Relaxed structures from a DFT study of Si on Hf's site next to a vacancy of O in HfO2 (P21/c)

They can include metastable forms and reference structures, such as a clean host or a free molecule. Learned potentials proposed many of the starting structures, and made any amorphous part.

A periodic cell (Hf47O95Si, charge +2), relaxed in HSE06:
143
Lattice="-4.2463 10.3485 -5.2284 4.2463 10.3485 5.2284 11.134 -5.1742 -5.2284" pbc="T T T"
Hf 7.748 7.545 -8.976
O 6.088 6.646 -8.087
O 6.698 9.166 -7.77
O 6.792 4.3 -7.475
O 8.481 6.661 -7.106
O 3.445 6.885 -7.068
O 8.529 1.75 -7.034
Hf 5.095 8.053 -6.9
Hf -0.026 7.975 -6.755
Hf 5.149 2.831 -6.684
Si 7.63 5.375 -6.462
Hf 7.335 0.222 -6.321
Hf 2.237 5.411 -6.312
Hf 2.197 10.564 -6.317
Hf 7.346 10.57 -6.321
O 9.046 -0.874 -6.027
O 3.94 4.331 -6.011
O -1.232 9.417 -5.976
O 9.015 9.41 -6.001
O 3.897 9.489 -6.026
O 8.876 4.459 -5.858
O 10.907 -3.85 -5.383
O 5.757 1.225 -5.371
O 10.914 1.333 -5.352
O 10.898 11.653 -5.353
O 0.66 6.505 -5.331
O 10.833 6.473 -5.328
O 0.636 11.679 -5.332
O 5.796 11.66 -5.339
O 6.757 6.157 -5.245
O 6.157 8.907 -5.17
O 1.11 9.028 -5.104
O 6.077 3.645 -4.984
O 8.122 0.946 -4.474
O 3.035 6.12 -4.472
O -2.147 11.272 -4.479
O 8.088 11.197 -4.406
O 2.963 11.255 -4.434
Hf 9.813 -0.166 -4.175
Hf 9.815 10.14 -4.154
Hf 4.649 10.15 -4.168
Hf 4.673 4.868 -4.104
Hf 9.934 4.888 -4.065
Hf -0.456 10.153 -4.14
Hf 9.808 15.39 -4.093
Hf 6.902 2.344 -3.672
Hf 12.063 2.337 -3.687
Hf 1.789 7.554 -3.709
Hf 6.86 7.621 -3.684
Hf 12.035 7.555 -3.707
Hf 1.78 12.731 -3.689
Hf 6.955 12.737 -3.667
Hf 12.075 12.715 -3.712
O 8.641 8.533 -3.49
O 8.545 -1.587 -3.4
O 3.449 3.492 -3.367
O 3.47 8.685 -3.383
O 8.726 13.829 -3.359
O 3.471 13.855 -3.367
O 8.567 3.594 -3.345
O -1.676 8.725 -3.321
O -1.679 13.805 -3.35
O 5.322 6.454 -2.814
O 5.328 1.248 -2.732
O 10.454 1.299 -2.737
O 10.462 6.407 -2.744
O 0.172 6.476 -2.716
O 0.206 11.615 -2.717
O 5.366 11.605 -2.732
O 10.499 11.684 -2.739
O 5.346 16.787 -2.726
O 5.786 -1.261 -2.503
O 0.671 3.935 -2.518
O 10.964 3.903 -2.493
O 0.669 9.1 -2.477
O 5.834 9.069 -2.533
O 10.885 9.111 -2.511
O 0.646 14.244 -2.473
O 5.83 14.269 -2.497
O 5.775 3.908 -2.432
O 7.743 6.697 -2.023
O 2.528 1.666 -1.857
O 2.536 17.19 -1.85
O 7.667 1.695 -1.805
O 12.791 1.68 -1.811
O 2.532 6.85 -1.841
O 12.759 6.898 -1.824
O 2.537 12.046 -1.815
O 7.678 12.08 -1.786
Hf -0.9 2.812 -1.543
Hf 4.218 2.787 -1.498
Hf 9.358 2.796 -1.499
Hf 9.364 7.943 -1.544
Hf -0.897 7.976 -1.534
Hf 4.218 7.969 -1.533
Hf -0.917 13.122 -1.525
Hf 4.251 13.164 -1.522
Hf 1.339 0.213 -1.092
Hf 1.339 5.379 -1.094
Hf 6.473 5.367 -1.091
Hf 11.615 5.389 -1.065
Hf 1.349 10.582 -1.102
Hf 6.468 10.576 -1.09
Hf 1.335 15.728 -1.105
O 3.017 4.248 -0.753
O 13.311 4.3 -0.761
O 3.013 9.436 -0.774
O 8.131 9.383 -0.821
O 3.041 14.631 -0.769
O 8.155 4.243 -0.732
O 4.899 6.487 -0.149
O 10.011 6.492 -0.128
O 4.886 11.674 -0.121
O 0.225 3.842 0.088
O 10.512 3.837 0.129
O 0.173 8.995 0.122
O 5.347 9.019 0.103
O 10.486 8.994 0.097
O 0.227 14.173 0.104
O 5.377 14.2 0.112
O 5.357 3.846 0.151
O 0.223 19.369 0.198
O 7.249 6.113 0.733
O 2.088 6.045 0.79
O 12.327 6.082 0.79
O 2.049 11.22 0.791
O 7.219 11.235 0.764
O 2.098 16.447 0.779
Hf 3.785 4.934 1.108
Hf 8.928 4.955 1.094
Hf 3.785 10.126 1.09
Hf 8.918 10.12 1.072
Hf 3.807 15.313 1.081
Hf 6.02 7.54 1.515
Hf 11.117 7.558 1.518
Hf 6.009 12.703 1.516
O 2.593 8.651 1.849
O 7.706 8.663 1.84
O 2.589 13.839 1.817
O 4.455 6.421 2.487
O 4.438 11.611 2.478
O 4.91 9.082 2.75
Hf 3.356 7.989 3.734

A periodic cell (Hf47O95Si), relaxed in HSE06:
143
Lattice="-4.2463 10.3485 -5.2284 4.2463 10.3485 5.2284 11.134 -5.1742 -5.2284" pbc="T T T"
Hf 7.748 7.514 -8.936
O 6.105 6.562 -8.14
O 6.594 3.839 -7.855
O 6.691 9.123 -7.728
O 3.435 6.866 -7.056
O 8.514 1.79 -6.979
O 8.426 6.919 -6.935
Hf 5.153 2.846 -6.757
Hf 5.182 7.915 -6.799
Hf -0.01 7.976 -6.754
Hf 7.343 0.212 -6.315
Hf 2.227 5.392 -6.321
Hf 2.242 10.546 -6.318
Hf 7.34 10.574 -6.316
O 9.073 -0.873 -6.036
O 3.901 4.286 -6.013
O -1.202 9.448 -5.995
O 3.938 9.444 -6.027
O 9.046 9.473 -5.993
Si 7.766 5.724 -5.926
O 6.148 6.399 -5.464
O 10.927 -3.862 -5.404
O 5.772 1.259 -5.359
O 10.933 1.299 -5.354
O 5.765 11.675 -5.36
O 0.653 6.499 -5.33
O 10.885 6.494 -5.344
O 0.651 11.671 -5.338
O 10.885 11.7 -5.34
O 11.15 3.834 -5.2
O 1.127 9.013 -5.118
O 6.23 8.997 -5.111
O 6.115 3.699 -5.039
O 3.027 6.105 -4.48
O 8.097 11.263 -4.455
O 8.101 0.881 -4.437
O 8.291 6.285 -4.385
O -2.156 11.239 -4.429
O 2.96 11.228 -4.434
Hf 4.708 4.908 -4.164
Hf 4.67 10.14 -4.16
Hf 9.797 -0.226 -4.139
Hf 9.84 4.986 -4.052
Hf -0.45 10.142 -4.143
Hf 9.802 10.155 -4.124
Hf 9.819 15.307 -4.113
Hf 6.889 2.35 -3.718
Hf 12.02 2.355 -3.708
Hf 1.814 7.546 -3.727
Hf 6.902 7.618 -3.664
Hf 12.037 7.553 -3.691
Hf 1.771 12.72 -3.7
Hf 6.907 12.733 -3.689
Hf 11.983 12.794 -3.675
O 8.595 -1.672 -3.393
O 3.471 3.51 -3.374
O 8.597 3.518 -3.45
O 3.49 8.656 -3.399
O -1.656 13.807 -3.354
O 3.473 13.817 -3.409
O 8.518 13.892 -3.379
O -1.657 8.697 -3.329
O 8.583 8.739 -3.33
O 5.348 6.449 -2.792
O 5.331 1.26 -2.727
O 10.447 1.279 -2.747
O 10.475 6.429 -2.697
O 0.189 6.453 -2.725
O 0.184 11.609 -2.718
O 5.321 11.611 -2.733
O 10.484 11.574 -2.719
O 5.336 16.785 -2.721
O 5.798 -1.255 -2.5
O 0.676 3.935 -2.503
O 5.804 3.923 -2.464
O 10.945 3.919 -2.512
O 0.702 9.088 -2.515
O 5.802 9.103 -2.493
O 10.944 9.068 -2.489
O 0.671 14.268 -2.473
O 5.779 14.273 -2.499
O 12.771 1.692 -1.855
O 2.535 1.698 -1.834
O 7.658 1.71 -1.815
O 2.528 6.847 -1.842
O 7.654 6.877 -1.815
O 12.792 6.872 -1.825
O 2.513 12.046 -1.819
O 7.667 12.037 -1.833
O 2.52 17.228 -1.817
Hf -0.83 7.868 -1.606
Hf -0.88 2.793 -1.531
Hf 4.246 2.794 -1.518
Hf 9.354 2.802 -1.531
Hf 4.23 7.974 -1.528
Hf 9.363 7.991 -1.497
Hf -0.899 13.172 -1.499
Hf 4.235 13.152 -1.533
Hf 1.34 0.21 -1.103
Hf 1.365 5.355 -1.072
Hf 6.461 5.393 -1.09
Hf 11.605 5.392 -1.056
Hf 1.324 10.574 -1.106
Hf 6.475 10.584 -1.09
Hf 1.33 15.762 -1.065
O 8.168 4.295 -0.799
O 13.29 4.268 -0.78
O 3.004 9.432 -0.788
O 3.035 14.642 -0.79
O 3.04 4.253 -0.748
O 8.148 9.436 -0.75
O 4.884 6.494 -0.133
O 10.002 6.501 -0.104
O 4.884 11.674 -0.128
O 0.24 3.818 0.121
O 5.362 3.841 0.138
O 10.473 3.84 0.102
O 5.344 9.011 0.107
O 10.5 9.007 0.116
O 0.228 14.194 0.127
O 5.361 14.192 0.11
O 0.262 19.378 0.069
O 2.094 6.053 0.798
O 7.203 6.057 0.798
O 12.322 6.067 0.779
O 2.048 11.203 0.788
O 7.215 11.249 0.788
O 2.077 16.418 0.822
Hf 3.792 4.937 1.117
Hf 8.918 4.963 1.087
Hf 3.788 10.132 1.076
Hf 8.925 10.136 1.089
Hf 3.777 15.305 1.068
Hf 6.02 7.547 1.523
Hf 11.158 7.545 1.535
Hf 6.028 12.727 1.522
O 2.571 8.656 1.809
O 7.716 8.655 1.841
O 2.615 13.8 1.805
O 4.45 6.434 2.498
O 4.459 11.612 2.468
O 4.905 9.096 2.706
Hf 3.349 7.986 3.695

A periodic cell (Hf47O95Si, charge -1, net moment 1 μB), relaxed in HSE06:
143
Lattice="-4.2463 10.3485 -5.2284 4.2463 10.3485 5.2284 11.134 -5.1742 -5.2284" pbc="T T T"
Hf 7.746 7.513 -8.923
O 6.12 6.55 -8.091
O 6.58 3.805 -7.883
O 6.705 9.095 -7.72
O 8.499 1.803 -6.975
O 8.603 6.797 -7.034
O 3.383 6.888 -7.041
Hf 5.14 2.858 -6.751
Hf -0.01 7.982 -6.758
Hf 5.165 7.892 -6.743
Hf 7.334 0.215 -6.316
Hf 2.207 5.394 -6.311
Hf 2.244 10.554 -6.322
Hf 7.338 10.559 -6.316
Si 8.171 5.401 -6.176
O 9.07 -0.865 -6.041
O 3.885 4.3 -6.021
O -1.198 9.457 -6.007
O 3.946 9.454 -6.022
O 9.062 9.466 -6.022
O 10.922 -3.854 -5.385
O 5.763 1.272 -5.365
O 0.658 11.675 -5.351
O 5.768 11.686 -5.354
O 10.91 1.325 -5.343
O 0.615 6.512 -5.336
O 10.917 6.527 -5.33
O 10.886 11.7 -5.336
O 5.614 6.617 -5.191
O 6.112 3.726 -5.053
O 1.124 9.019 -5.11
O 6.293 9.055 -5.116
O 8.16 6.067 -4.579
O -2.151 11.246 -4.452
O 8.086 0.877 -4.435
O 2.909 6.034 -4.416
O 2.971 11.227 -4.435
O 8.1 11.248 -4.442
Hf 4.71 4.974 -4.182
Hf 4.684 10.119 -4.16
Hf 9.783 -0.233 -4.129
Hf 9.868 4.976 -4.054
Hf -0.451 10.148 -4.146
Hf 9.792 10.13 -4.13
Hf 9.821 15.312 -4.102
Hf 6.879 2.371 -3.727
Hf 12.025 2.355 -3.694
Hf 1.784 7.546 -3.704
Hf 6.858 7.529 -3.734
Hf 12.044 7.561 -3.69
Hf 1.783 12.717 -3.714
Hf 6.906 12.727 -3.69
Hf 11.981 12.776 -3.682
O 8.629 3.487 -3.466
O 8.583 -1.675 -3.404
O 3.472 3.489 -3.385
O 3.483 8.642 -3.4
O 8.612 8.629 -3.423
O -1.657 8.69 -3.352
O -1.651 13.816 -3.367
O 3.476 13.825 -3.409
O 8.507 13.896 -3.382
O 5.33 1.257 -2.741
O 10.452 1.257 -2.734
O 5.324 6.42 -2.666
O 10.482 6.429 -2.71
O 0.167 6.471 -2.707
O 0.213 11.618 -2.733
O 5.321 11.596 -2.732
O 10.477 11.553 -2.722
O 5.316 16.785 -2.73
O 5.795 -1.25 -2.501
O 0.676 3.943 -2.498
O 5.815 3.915 -2.476
O 10.956 3.906 -2.482
O 0.678 9.106 -2.491
O 5.812 9.07 -2.517
O 10.933 9.062 -2.493
O 0.691 14.279 -2.488
O 5.775 14.27 -2.495
O 7.686 6.802 -1.903
O 2.534 1.697 -1.837
O 7.653 1.713 -1.821
O 12.778 1.703 -1.832
O 2.505 6.88 -1.808
O 12.791 6.879 -1.817
O 7.659 12.04 -1.828
O 2.517 12.057 -1.818
O 2.518 17.235 -1.821
Hf -0.879 2.802 -1.527
Hf 4.237 2.808 -1.54
Hf 9.356 2.797 -1.528
Hf -0.875 7.953 -1.547
Hf 4.234 7.965 -1.525
Hf 9.346 7.966 -1.537
Hf -0.855 13.187 -1.52
Hf 4.232 13.157 -1.526
Hf 1.338 0.214 -1.102
Hf 1.338 5.38 -1.072
Hf 6.451 5.384 -1.086
Hf 11.608 5.391 -1.051
Hf 1.335 10.579 -1.094
Hf 6.466 10.571 -1.105
Hf 1.334 15.765 -1.063
O 3.037 4.277 -0.766
O 8.167 4.28 -0.798
O 13.3 4.281 -0.775
O 8.147 9.425 -0.792
O 3.027 9.46 -0.793
O 3.037 14.648 -0.789
O 4.878 6.501 -0.092
O 10.002 6.501 -0.118
O 4.887 11.673 -0.13
O 0.233 3.826 0.124
O 5.358 3.844 0.129
O 10.476 3.846 0.112
O 0.132 9.009 0.095
O 5.355 9.011 0.099
O 10.488 9.009 0.107
O 0.248 14.21 0.124
O 5.344 14.187 0.114
O 0.268 19.381 0.066
O 2.08 6.049 0.806
O 7.217 6.077 0.776
O 12.32 6.066 0.792
O 2.07 11.216 0.799
O 7.209 11.233 0.775
O 2.074 16.411 0.822
Hf 3.787 4.946 1.107
Hf 8.921 4.963 1.082
Hf 3.797 10.137 1.076
Hf 8.925 10.134 1.074
Hf 3.784 15.322 1.083
Hf 6.016 7.548 1.526
Hf 11.154 7.552 1.535
Hf 6.04 12.731 1.519
O 2.59 8.65 1.811
O 7.719 8.656 1.827
O 2.618 13.811 1.812
O 4.447 6.434 2.509
O 4.458 11.616 2.477
O 4.917 9.099 2.702
Hf 3.352 7.987 3.699

A periodic cell (Hf47O95Si, charge +2), relaxed in DD-r2SCAN (22% exact exchange):
143
Lattice="-4.2408 10.328 -5.2028 4.2408 10.328 5.2028 11.0645 -5.164 -5.2028" pbc="T T T"
Hf 7.682 7.533 -8.933
O 6.031 6.624 -8.04
O 6.649 9.144 -7.734
O 6.744 4.286 -7.455
O 8.406 6.658 -7.057
O 8.448 1.768 -6.982
O 3.391 6.891 -7.017
Hf 5.053 8.03 -6.858
Hf 5.106 2.818 -6.657
Hf -0.044 7.956 -6.722
Si 7.561 5.364 -6.436
Hf 7.278 0.217 -6.291
Hf 2.206 5.397 -6.282
Hf 2.166 10.541 -6.287
Hf 7.287 10.545 -6.291
O 8.998 -0.852 -6.016
O 3.925 4.345 -6.007
O -1.232 9.417 -5.963
O 8.964 9.41 -5.989
O 3.875 9.49 -6.012
O 8.808 4.462 -5.833
O 10.83 -3.84 -5.352
O 5.705 1.222 -5.343
O 10.838 1.337 -5.322
O 0.635 6.495 -5.3
O 10.757 6.465 -5.3
O 5.745 11.642 -5.307
O 10.82 11.633 -5.322
O 0.612 11.66 -5.305
O 6.664 6.138 -5.231
O 6.121 8.893 -5.148
O 1.096 9.009 -5.084
O 6.048 3.633 -4.976
O 8.057 0.926 -4.437
O 2.998 6.092 -4.437
O -2.162 11.236 -4.446
O 2.922 11.216 -4.396
O 8.018 11.151 -4.365
Hf 9.754 -0.165 -4.153
Hf 4.656 4.869 -4.1
Hf -0.465 10.137 -4.121
Hf 4.615 10.136 -4.146
Hf 9.755 10.123 -4.134
Hf 9.749 15.361 -4.075
Hf 9.871 4.885 -4.047
Hf 6.856 2.341 -3.656
Hf 11.988 2.337 -3.67
Hf 1.767 7.542 -3.691
Hf 11.963 7.545 -3.69
Hf 6.815 7.61 -3.669
Hf 1.757 12.711 -3.673
Hf 6.908 12.716 -3.652
Hf 11.998 12.698 -3.691
O 8.605 8.491 -3.497
O 8.508 -1.604 -3.397
O 3.442 3.474 -3.375
O 3.455 8.652 -3.382
O 3.454 13.813 -3.364
O 8.686 13.78 -3.365
O 8.521 3.577 -3.338
O -1.671 8.698 -3.316
O -1.671 13.763 -3.349
O 5.284 6.443 -2.797
O 5.287 1.246 -2.716
O 10.386 1.292 -2.719
O 10.402 6.391 -2.724
O 0.154 6.463 -2.698
O 0.19 11.591 -2.701
O 5.323 11.582 -2.714
O 10.431 11.654 -2.723
O 5.305 16.752 -2.708
O 5.757 -1.255 -2.495
O 0.667 3.931 -2.511
O 10.907 3.897 -2.486
O 0.662 9.085 -2.469
O 5.805 9.054 -2.525
O 10.83 9.093 -2.504
O 0.639 14.219 -2.467
O 5.8 14.242 -2.49
O 5.75 3.905 -2.433
O 7.695 6.69 -2.011
O 2.499 1.683 -1.835
O 7.611 1.708 -1.782
O 12.708 1.696 -1.786
O 2.5 6.856 -1.816
O 12.679 6.904 -1.798
O 2.504 12.042 -1.79
O 7.621 12.074 -1.763
O 2.504 17.175 -1.826
Hf -0.898 2.804 -1.536
Hf 4.195 2.783 -1.497
Hf 9.308 2.789 -1.49
Hf 9.317 7.922 -1.538
Hf -0.902 7.962 -1.523
Hf 4.193 7.951 -1.526
Hf -0.918 13.093 -1.519
Hf 4.225 13.136 -1.514
Hf 1.327 0.212 -1.089
Hf 1.325 5.368 -1.09
Hf 6.435 5.353 -1.086
Hf 11.554 5.375 -1.061
Hf 1.336 10.559 -1.098
Hf 6.431 10.553 -1.086
Hf 1.321 15.695 -1.099
O 3.012 4.259 -0.767
O 13.257 4.31 -0.776
O 3.009 9.438 -0.787
O 8.098 9.376 -0.835
O 3.035 14.622 -0.78
O 8.123 4.249 -0.739
O 4.866 6.477 -0.144
O 9.956 6.482 -0.124
O 4.855 11.655 -0.116
O 0.229 3.834 0.084
O 5.337 3.839 0.142
O 10.467 3.829 0.123
O 0.173 8.983 0.116
O 5.327 9 0.097
O 10.442 8.975 0.091
O 0.231 14.145 0.098
O 5.357 14.173 0.106
O 0.229 19.331 0.187
O 7.205 6.09 0.741
O 2.064 6.015 0.803
O 12.256 6.05 0.803
O 2.027 11.18 0.804
O 7.174 11.196 0.774
O 2.075 16.403 0.793
Hf 3.769 4.929 1.1
Hf 8.889 4.95 1.09
Hf 3.771 10.111 1.084
Hf 8.878 10.103 1.067
Hf 3.791 15.289 1.076
Hf 5.991 7.531 1.508
Hf 11.067 7.547 1.511
Hf 5.987 12.686 1.507
O 2.598 8.616 1.821
O 7.685 8.629 1.816
O 2.594 13.794 1.791
O 4.432 6.409 2.479
O 4.418 11.588 2.469
O 4.9 9.068 2.729
Hf 3.351 7.97 3.713

A periodic cell (Hf47O95Si), relaxed in DD-r2SCAN (22% exact exchange):
143
Lattice="-4.2408 10.328 -5.2028 4.2408 10.328 5.2028 11.0645 -5.164 -5.2028" pbc="T T T"
Hf 7.683 7.503 -8.892
O 6.049 6.547 -8.092
O 6.545 3.839 -7.816
O 6.642 9.106 -7.694
O 3.384 6.873 -7.004
O 8.436 1.806 -6.928
O 8.354 6.919 -6.884
Hf 5.137 7.897 -6.763
Hf 5.112 2.838 -6.724
Hf -0.029 7.959 -6.72
Hf 7.287 0.211 -6.285
Hf 2.195 5.379 -6.289
Hf 2.21 10.525 -6.288
Hf 7.284 10.55 -6.286
O 9.026 -0.849 -6.025
O 3.879 4.297 -6.003
O 3.914 9.445 -6.013
O -1.199 9.453 -5.985
O 8.997 9.472 -5.981
Si 7.712 5.712 -5.895
O 10.851 -3.851 -5.372
O 6.096 6.377 -5.437
O 5.722 1.26 -5.328
O 10.855 1.304 -5.322
O 0.626 6.49 -5.298
O 10.807 6.486 -5.312
O 0.626 11.653 -5.308
O 5.715 11.654 -5.327
O 10.81 11.679 -5.309
O 1.112 8.995 -5.096
O 6.19 8.974 -5.091
O 6.082 3.693 -5.022
O 8.036 0.862 -4.398
O 2.986 6.077 -4.442
O -2.17 11.203 -4.394
O 2.918 11.188 -4.394
O 8.029 11.219 -4.415
O 8.219 6.245 -4.349
Hf 4.681 4.906 -4.151
Hf 9.739 -0.22 -4.117
Hf -0.458 10.128 -4.123
Hf 4.636 10.124 -4.138
Hf 9.744 10.139 -4.104
Hf 9.762 15.282 -4.092
Hf 9.785 4.977 -4.031
Hf 6.844 2.35 -3.699
Hf 11.949 2.356 -3.69
Hf 1.79 7.535 -3.706
Hf 11.965 7.543 -3.673
Hf 1.75 12.699 -3.682
Hf 6.859 12.71 -3.671
Hf 11.913 12.772 -3.659
Hf 6.856 7.606 -3.646
O 8.555 -1.684 -3.392
O 3.458 3.489 -3.376
O 8.558 3.494 -3.443
O 3.475 8.623 -3.397
O -1.647 13.765 -3.352
O 3.46 13.772 -3.408
O 8.483 13.841 -3.385
O -1.646 8.66 -3.335
O 8.546 8.699 -3.333
O 5.308 6.437 -2.775
O 5.291 1.258 -2.71
O 10.381 1.275 -2.728
O 0.172 6.44 -2.705
O 10.409 6.417 -2.678
O 0.169 11.586 -2.7
O 5.279 11.587 -2.714
O 10.417 11.554 -2.702
O 5.295 16.751 -2.702
O 5.769 -1.249 -2.491
O 0.671 3.931 -2.496
O 5.776 3.92 -2.46
O 10.892 3.914 -2.502
O 0.693 9.075 -2.504
O 5.772 9.089 -2.486
O 10.889 9.056 -2.482
O 0.666 14.243 -2.467
O 5.75 14.247 -2.491
O 2.504 1.717 -1.809
O 7.601 1.726 -1.788
O 12.69 1.709 -1.828
O 2.497 6.854 -1.815
O 7.597 6.884 -1.788
O 12.71 6.881 -1.798
O 2.48 12.044 -1.79
O 7.61 12.033 -1.807
O 2.487 17.216 -1.79
Hf -0.84 7.859 -1.591
Hf -0.879 2.786 -1.523
Hf 4.222 2.79 -1.513
Hf 9.305 2.794 -1.52
Hf 4.206 7.957 -1.52
Hf 9.315 7.973 -1.489
Hf -0.897 13.144 -1.493
Hf 4.21 13.125 -1.524
Hf 1.329 0.21 -1.099
Hf 1.349 5.345 -1.068
Hf 6.424 5.38 -1.084
Hf 1.312 10.551 -1.098
Hf 6.437 10.562 -1.084
Hf 1.318 15.728 -1.061
Hf 11.544 5.379 -1.05
O 3.035 4.266 -0.761
O 8.139 4.307 -0.811
O 13.237 4.282 -0.795
O 3.002 9.437 -0.801
O 8.119 9.438 -0.764
O 3.032 14.636 -0.803
O 4.852 6.484 -0.127
O 9.947 6.493 -0.097
O 4.852 11.655 -0.121
O 0.033 8.993 0.03
O 0.244 3.81 0.116
O 5.342 3.834 0.131
O 10.428 3.832 0.099
O 5.325 8.994 0.102
O 10.456 8.989 0.11
O 0.234 14.165 0.12
O 5.341 14.165 0.106
O 0.267 19.338 0.065
O 2.069 6.024 0.811
O 7.156 6.027 0.812
O 12.252 6.038 0.793
O 2.024 11.16 0.804
O 7.167 11.209 0.802
O 2.054 16.366 0.836
Hf 3.777 4.933 1.11
Hf 8.879 4.957 1.083
Hf 3.774 10.118 1.072
Hf 8.885 10.12 1.084
Hf 3.762 15.281 1.066
Hf 5.993 7.537 1.515
Hf 11.106 7.535 1.528
Hf 6.003 12.709 1.515
O 2.58 8.619 1.782
O 7.698 8.618 1.814
O 2.622 13.753 1.777
O 4.429 6.42 2.49
O 4.438 11.589 2.462
O 4.896 9.082 2.688
Hf 3.345 7.968 3.676

A periodic cell (Hf47O95Si, charge -1, net moment 1 μB), relaxed in DD-r2SCAN (22% exact exchange):
143
Lattice="-4.2408 10.328 -5.2028 4.2408 10.328 5.2028 11.0645 -5.164 -5.2028" pbc="T T T"
Hf 7.682 7.499 -8.878
O 6.064 6.534 -8.043
O 6.532 3.801 -7.842
O 6.657 9.078 -7.686
O 8.53 6.796 -6.981
O 3.333 6.894 -6.99
O 8.425 1.816 -6.924
Hf 5.1 2.848 -6.717
Hf 5.12 7.876 -6.709
Hf -0.026 7.963 -6.724
Hf 7.281 0.211 -6.285
Hf 2.178 5.38 -6.279
Hf 2.213 10.53 -6.291
Hf 7.283 10.535 -6.285
Si 8.119 5.393 -6.142
O 9.025 -0.843 -6.03
O 3.862 4.308 -6.008
O -1.194 9.457 -5.995
O 3.922 9.453 -6.007
O 9.014 9.463 -6.008
O 10.849 -3.846 -5.352
O 5.715 1.271 -5.333
O 10.834 1.327 -5.311
O 0.592 6.501 -5.303
O 10.844 6.517 -5.297
O 0.634 11.654 -5.319
O 5.719 11.663 -5.321
O 10.812 11.677 -5.305
O 5.571 6.604 -5.167
O 1.112 8.998 -5.088
O 6.253 9.033 -5.094
O 6.077 3.718 -5.032
O 8.097 6.037 -4.545
O 8.023 0.859 -4.397
O 2.873 6.005 -4.377
O -2.164 11.205 -4.413
O 2.931 11.186 -4.395
O 8.035 11.205 -4.403
Hf 4.68 4.966 -4.163
Hf 9.728 -0.228 -4.108
Hf -0.457 10.13 -4.125
Hf 4.651 10.102 -4.137
Hf 9.735 10.113 -4.109
Hf 9.765 15.285 -4.079
Hf 9.811 4.966 -4.034
Hf 6.836 2.369 -3.708
Hf 11.956 2.354 -3.676
Hf 1.764 7.533 -3.684
Hf 6.816 7.517 -3.717
Hf 11.974 7.548 -3.672
Hf 1.763 12.695 -3.694
Hf 6.859 12.703 -3.67
Hf 11.914 12.751 -3.665
O 8.59 3.464 -3.459
O 8.544 -1.688 -3.405
O 3.46 3.464 -3.385
O 3.47 8.607 -3.397
O 8.575 8.592 -3.422
O -1.644 8.652 -3.353
O -1.64 13.771 -3.364
O 3.463 13.778 -3.407
O 8.472 13.845 -3.384
O 5.291 1.253 -2.721
O 10.388 1.253 -2.715
O 5.287 6.405 -2.652
O 10.419 6.414 -2.69
O 0.154 6.454 -2.687
O 10.411 11.531 -2.703
O 0.199 11.592 -2.713
O 5.28 11.57 -2.712
O 5.277 16.748 -2.71
O 5.767 -1.245 -2.493
O 0.673 3.935 -2.489
O 5.787 3.909 -2.468
O 10.903 3.899 -2.473
O 10.88 9.048 -2.485
O 0.673 9.089 -2.482
O 5.784 9.053 -2.507
O 5.748 14.242 -2.486
O 0.688 14.251 -2.48
O 7.634 6.804 -1.879
O 2.504 1.713 -1.81
O 7.6 1.726 -1.794
O 12.699 1.717 -1.806
O 2.476 6.884 -1.781
O 12.711 6.886 -1.79
O 7.604 12.033 -1.802
O 2.486 12.053 -1.789
O 2.488 17.22 -1.793
Hf -0.876 2.792 -1.518
Hf 4.215 2.799 -1.531
Hf 9.309 2.788 -1.517
Hf -0.879 7.938 -1.534
Hf 4.211 7.946 -1.516
Hf 9.301 7.947 -1.528
Hf 4.21 13.127 -1.516
Hf -0.851 13.157 -1.511
Hf 1.328 0.211 -1.096
Hf 1.327 5.367 -1.067
Hf 6.416 5.37 -1.08
Hf 6.431 10.546 -1.098
Hf 1.326 10.553 -1.086
Hf 1.325 15.729 -1.058
Hf 11.549 5.377 -1.045
O 3.034 4.287 -0.777
O 8.139 4.288 -0.807
O 13.249 4.293 -0.789
O 8.118 9.422 -0.803
O 3.026 9.461 -0.805
O 3.036 14.639 -0.801
O 4.849 6.49 -0.087
O 9.948 6.49 -0.111
O 4.858 11.651 -0.122
O 0.24 3.816 0.12
O 5.339 3.834 0.125
O 10.433 3.836 0.109
O 0.144 8.992 0.092
O 5.338 8.991 0.096
O 10.446 8.989 0.102
O 0.255 14.179 0.119
O 5.326 14.158 0.11
O 0.275 19.338 0.063
O 2.059 6.017 0.82
O 7.171 6.046 0.791
O 12.251 6.035 0.806
O 2.048 11.171 0.816
O 7.164 11.192 0.79
O 2.054 16.357 0.837
Hf 3.774 4.939 1.102
Hf 8.884 4.956 1.08
Hf 3.785 10.119 1.073
Hf 8.887 10.117 1.071
Hf 3.772 15.294 1.081
Hf 5.991 7.536 1.519
Hf 11.104 7.539 1.527
Hf 6.014 12.709 1.513
O 2.6 8.612 1.785
O 7.702 8.618 1.802
O 2.627 13.761 1.785
O 4.428 6.418 2.502
O 4.438 11.59 2.472
O 4.909 9.082 2.686
Hf 3.35 7.967 3.682
